Relaxed structures from a DFT study of the reaction Cl* + SiMe3* → SiMe3Cl (ligand's removal by a reducing agent's fragment; following SiMe3Cl → SiMe3* + Cl*; the grafted Si is bonded to three Co of the surface) on bare Co(0001)

They can include metastable forms and reference structures, such as a clean host or a free molecule. Learned potentials proposed many of the starting structures, and made any amorphous part.

A slab (C3ClCo64H9Si, net moment 114.7 μB), relaxed in r2SCAN+rVV10 with the first 32 atoms held:
78
Lattice="9.8533 0 0 -4.9267 8.5332 0 0 0 22.5" pbc="T T F"
Co 0 1.422 6
Co 2.463 1.422 6
Co 4.927 1.422 6
Co 7.39 1.422 6
Co -1.232 3.555 6
Co 1.232 3.555 6
Co 3.695 3.555 6
Co 6.158 3.555 6
Co -2.463 5.689 6
Co 0 5.689 6
Co 2.463 5.689 6
Co 4.927 5.689 6
Co -3.695 7.822 6
Co -1.232 7.822 6
Co 1.232 7.822 6
Co 3.695 7.822 6
Co 1.232 0.711 8.001
Co 3.695 0.711 8.001
Co 6.158 0.711 8.001
Co 8.622 0.711 8.001
Co 0 2.844 8.001
Co 2.463 2.844 8.001
Co 4.927 2.844 8.001
Co 7.39 2.844 8.001
Co -1.232 4.978 8.001
Co 1.232 4.978 8.001
Co 3.695 4.978 8.001
Co 6.158 4.978 8.001
Co -2.463 7.111 8.001
Co 0 7.111 8.001
Co 2.463 7.111 8.001
Co 4.927 7.111 8.001
Co 7.386 1.422 10.045
Co 1.225 3.558 10.05
Co -0.008 5.697 10.045
Co 1.227 7.823 10.05
Co 0.007 1.421 10.071
Co 2.458 1.418 10.06
Co 4.919 1.425 10.054
Co -1.234 3.557 10.053
Co 3.689 3.566 10.058
Co 6.154 3.57 10.063
Co -2.48 5.701 10.085
Co 2.465 5.689 10.063
Co 4.921 5.691 10.102
Co -3.701 7.82 10.098
Co -1.242 7.827 10.073
Co 3.702 7.816 10.064
Co 1.242 0.709 12.046
Co 3.679 0.722 12.021
Co 6.156 0.721 11.964
Co 8.619 0.717 11.964
Co -0.008 2.843 11.973
Co 4.927 2.821 11.953
Co 7.39 2.843 11.973
Co 2.452 2.853 11.963
Co -1.234 4.977 11.964
Co 1.215 4.977 11.965
Co 3.641 4.95 12.041
Co 6.188 4.957 12.05
Co -2.435 7.133 12.04
Co 0.009 7.108 11.977
Co 2.436 7.127 11.964
Co 4.908 7.144 12.057
Cl 4.865 5.646 13.883
Si 2.632 0.185 14.202
H -2.382 6.168 14.58
H 4.932 1.184 14.665
H 0.701 1.748 14.721
H 0.161 0.063 14.815
H 3.663 2.412 14.794
H -0.784 6.859 14.876
C 1 0.735 15
C 3.903 1.363 14.982
C -1.858 7.041 14.972
H -2.102 7.115 16.04
H 1.205 0.734 16.079
H 3.848 1.185 16.064

A slab (C3ClCo64H9Si, net moment 114.5 μB), relaxed in r2SCAN+rVV10 with the first 32 atoms held:
78
Lattice="9.8533 0 0 -4.9267 8.5332 0 0 0 22.5" pbc="T T F"
Co 0 1.422 6
Co 2.463 1.422 6
Co 4.927 1.422 6
Co 7.39 1.422 6
Co -1.232 3.555 6
Co 1.232 3.555 6
Co 3.695 3.555 6
Co 6.158 3.555 6
Co -2.463 5.689 6
Co 0 5.689 6
Co 2.463 5.689 6
Co 4.927 5.689 6
Co -3.695 7.822 6
Co -1.232 7.822 6
Co 1.232 7.822 6
Co 3.695 7.822 6
Co 1.232 0.711 8.001
Co 3.695 0.711 8.001
Co 6.158 0.711 8.001
Co 8.622 0.711 8.001
Co 0 2.844 8.001
Co 2.463 2.844 8.001
Co 4.927 2.844 8.001
Co 7.39 2.844 8.001
Co -1.232 4.978 8.001
Co 1.232 4.978 8.001
Co 3.695 4.978 8.001
Co 6.158 4.978 8.001
Co -2.463 7.111 8.001
Co 0 7.111 8.001
Co 2.463 7.111 8.001
Co 4.927 7.111 8.001
Co 2.462 1.424 10.045
Co -0.004 1.427 10.055
Co 4.923 1.428 10.057
Co 7.381 1.421 10.052
Co -1.234 3.558 10.055
Co 1.228 3.557 10.059
Co 3.692 3.567 10.076
Co 6.15 3.568 10.071
Co -2.477 5.689 10.069
Co -0.003 5.698 10.052
Co 2.469 5.688 10.066
Co 4.923 5.692 10.108
Co -3.707 7.819 10.072
Co -1.239 7.823 10.054
Co 1.227 7.826 10.063
Co 3.699 7.818 10.067
Co 1.241 0.717 11.974
Co 3.69 0.718 11.998
Co 6.151 0.716 11.995
Co 8.619 0.718 11.969
Co -0.004 2.847 11.979
Co 2.461 2.831 11.984
Co 4.921 2.815 11.981
Co 7.395 2.844 11.966
Co -1.229 4.978 11.97
Co 1.225 4.978 11.971
Co -2.441 7.133 11.975
Co -0.01 7.116 11.99
Co 2.44 7.125 11.968
Co 3.652 4.963 12.053
Co 6.194 4.958 12.055
Co 4.919 7.157 12.057
Cl 4.924 5.689 13.89
Si 3.814 0.821 14.33
H 6.283 1.151 14.734
H 5.449 2.709 14.709
H 1.393 1.288 14.825
H 2.312 2.797 14.763
H -0.288 7.017 14.762
H -2.054 7.075 14.84
C 5.359 1.664 15.022
C 2.35 1.75 15.082
C -1.14 7.624 15.088
H 5.297 1.651 16.117
H 2.45 1.739 16.175
H -1.089 7.714 16.18

A slab (C3ClCo64H9Si, net moment 114.7 μB), relaxed in r2SCAN+rVV10 with the first 32 atoms held:
78
Lattice="9.8533 0 0 -4.9267 8.5332 0 0 0 22.5" pbc="T T F"
Co 0 1.422 6
Co 2.463 1.422 6
Co 4.927 1.422 6
Co 7.39 1.422 6
Co -1.232 3.555 6
Co 1.232 3.555 6
Co 3.695 3.555 6
Co 6.158 3.555 6
Co -2.463 5.689 6
Co 0 5.689 6
Co 2.463 5.689 6
Co 4.927 5.689 6
Co -3.695 7.822 6
Co -1.232 7.822 6
Co 1.232 7.822 6
Co 3.695 7.822 6
Co 1.232 0.711 8.001
Co 3.695 0.711 8.001
Co 6.158 0.711 8.001
Co 8.622 0.711 8.001
Co 0 2.844 8.001
Co 2.463 2.844 8.001
Co 4.927 2.844 8.001
Co 7.39 2.844 8.001
Co -1.232 4.978 8.001
Co 1.232 4.978 8.001
Co 3.695 4.978 8.001
Co 6.158 4.978 8.001
Co -2.463 7.111 8.001
Co 0 7.111 8.001
Co 2.463 7.111 8.001
Co 4.927 7.111 8.001
Co 1.228 7.827 10.05
Co -0.003 1.416 10.093
Co 2.448 1.416 10.059
Co 4.923 1.427 10.053
Co 7.397 1.416 10.058
Co -1.239 3.557 10.051
Co 1.232 3.557 10.053
Co 3.696 3.555 10.051
Co 6.15 3.555 10.05
Co -2.467 5.689 10.059
Co -0.002 5.689 10.066
Co 2.459 5.688 10.059
Co 4.923 5.703 10.063
Co -3.698 7.819 10.108
Co -1.235 7.826 10.053
Co 3.692 7.82 10.103
Co 3.698 0.706 11.971
Co 6.15 0.706 11.969
Co 2.465 2.84 11.967
Co 4.923 2.845 11.982
Co 7.384 2.843 11.965
Co -0.003 2.874 11.957
Co -1.234 4.979 11.995
Co 1.23 4.98 12.002
Co 3.7 4.977 11.971
Co 6.147 4.976 11.97
Co -2.42 7.092 11.989
Co -0.004 7.1 12.008
Co 2.416 7.094 11.98
Co 1.244 0.721 12.062
Co 8.601 0.721 12.059
Co 4.923 7.1 12.074
Cl -0.009 0.026 13.909
Si -0.067 6.552 14.312
H 0.988 4.267 14.626
H -0.775 4.139 14.662
H -2.542 6.734 14.748
H 2.347 7.079 14.781
H 6.282 0.005 14.901
C 0.071 4.772 14.95
H -1.756 8.308 14.922
C -1.638 7.237 15.105
C 1.379 7.467 15.112
H 0.091 4.824 16.046
H -1.58 7.08 16.189
H 1.321 7.331 16.199

A slab (C3ClCo64H9Si, net moment 114.8 μB), relaxed in r2SCAN+rVV10 with the first 32 atoms held:
78
Lattice="9.8533 0 0 -4.9267 8.5332 0 0 0 22.5" pbc="T T F"
Co 0 1.422 6
Co 2.463 1.422 6
Co 4.927 1.422 6
Co 7.39 1.422 6
Co -1.232 3.556 6
Co 1.232 3.556 6
Co 3.695 3.556 6
Co 6.158 3.556 6
Co -2.463 5.689 6
Co 0 5.689 6
Co 2.463 5.689 6
Co 4.927 5.689 6
Co -3.695 7.822 6
Co -1.232 7.822 6
Co 1.232 7.822 6
Co 3.695 7.822 6
Co 1.232 0.711 8.001
Co 3.695 0.711 8.001
Co 6.158 0.711 8.001
Co 8.622 0.711 8.001
Co 0 2.844 8.001
Co 2.463 2.844 8.001
Co 4.927 2.844 8.001
Co 7.39 2.844 8.001
Co -1.232 4.978 8.001
Co 1.232 4.978 8.001
Co 3.695 4.978 8.001
Co 6.158 4.978 8.001
Co -2.463 7.111 8.001
Co 0 7.111 8.001
Co 2.463 7.111 8.001
Co 4.927 7.111 8.001
Co -0.003 1.425 10.049
Co -1.235 3.559 10.049
Co 1.223 3.555 10.041
Co 2.468 1.416 10.063
Co 4.914 1.423 10.067
Co 7.383 1.423 10.051
Co 3.692 3.568 10.062
Co 6.157 3.566 10.059
Co -2.474 5.698 10.076
Co -0.007 5.703 10.062
Co 2.467 5.687 10.062
Co 4.921 5.691 10.081
Co -3.698 7.815 10.075
Co -1.237 7.824 10.106
Co 1.222 7.82 10.066
Co 3.699 7.824 10.059
Co 1.206 0.723 11.958
Co 6.178 0.726 11.972
Co 8.618 0.707 11.969
Co 0.002 2.849 11.973
Co 4.925 2.843 11.964
Co 7.381 2.849 11.969
Co 2.459 2.851 11.956
Co -1.237 4.955 11.959
Co 1.231 4.976 11.957
Co 3.691 4.979 12.044
Co 6.149 4.977 12.04
Co -2.49 7.1 12.037
Co 2.458 7.116 11.961
Co 4.918 7.109 12.04
Co 3.688 0.758 12.062
Co 0.036 7.087 12.056
Cl -1.222 7.818 13.894
Si 4.882 5.672 14.208
H 3.295 3.755 14.741
H -2.521 5.204 14.738
H -4.138 8.025 14.731
H 6.377 3.713 14.786
H 2.428 5.299 14.755
H 3.946 7.949 14.789
C 3.378 4.814 14.99
C 6.361 4.784 15
C 4.864 7.397 14.998
H 3.539 4.894 16.073
H 6.223 4.91 16.082
H 4.911 7.215 16.08

A slab (C3ClCo64H9Si, net moment 114.8 μB), relaxed in r2SCAN+rVV10 with the first 32 atoms held:
78
Lattice="9.8533 0 0 -4.9267 8.5332 0 0 0 25" pbc="T T F"
Co 0 1.422 6
Co 2.463 1.422 6
Co 4.927 1.422 6
Co 7.39 1.422 6
Co -1.232 3.556 6
Co 1.232 3.556 6
Co 3.695 3.556 6
Co 6.158 3.556 6
Co -2.463 5.689 6
Co 0 5.689 6
Co 2.463 5.689 6
Co 4.927 5.689 6
Co -3.695 7.822 6
Co -1.232 7.822 6
Co 1.232 7.822 6
Co 3.695 7.822 6
Co 1.232 0.711 8.001
Co 3.695 0.711 8.001
Co 6.158 0.711 8.001
Co 8.622 0.711 8.001
Co 0 2.844 8.001
Co 2.463 2.844 8.001
Co 4.927 2.844 8.001
Co 7.39 2.844 8.001
Co -1.232 4.978 8.001
Co 1.232 4.978 8.001
Co 3.695 4.978 8.001
Co 6.158 4.978 8.001
Co -2.463 7.111 8.001
Co 0 7.111 8.001
Co 2.463 7.111 8.001
Co 4.927 7.111 8.001
Co -0.004 1.425 10.049
Co -1.236 3.559 10.049
Co 1.222 3.555 10.042
Co 2.467 1.417 10.062
Co 4.914 1.424 10.067
Co 7.382 1.424 10.051
Co 3.691 3.568 10.062
Co 6.156 3.567 10.059
Co -2.475 5.698 10.076
Co -0.008 5.703 10.063
Co 2.466 5.687 10.062
Co 4.919 5.691 10.081
Co -3.699 7.815 10.075
Co -1.238 7.824 10.106
Co 1.221 7.82 10.066
Co 3.698 7.824 10.058
Co 1.205 0.724 11.958
Co 6.177 0.727 11.972
Co 8.617 0.707 11.968
Co 0.001 2.849 11.974
Co 4.924 2.844 11.964
Co 7.38 2.85 11.969
Co 2.458 2.85 11.956
Co -1.238 4.955 11.959
Co 1.231 4.976 11.956
Co 3.691 4.979 12.043
Co 6.148 4.977 12.04
Co -2.491 7.1 12.037
Co 2.458 7.116 11.961
Co 4.917 7.11 12.04
Co 3.688 0.759 12.059
Co 0.035 7.087 12.059
Cl -1.227 7.827 13.895
Si 4.885 5.668 14.208
H 3.313 3.742 14.745
H -2.516 5.207 14.734
H 2.432 5.278 14.75
H -4.139 8.021 14.736
H 6.386 3.715 14.789
H 3.945 7.945 14.787
C 3.385 4.803 14.989
C 6.368 4.785 14.999
C 4.862 7.393 15
H 3.543 4.89 16.072
H 6.231 4.916 16.081
H 4.903 7.212 16.082
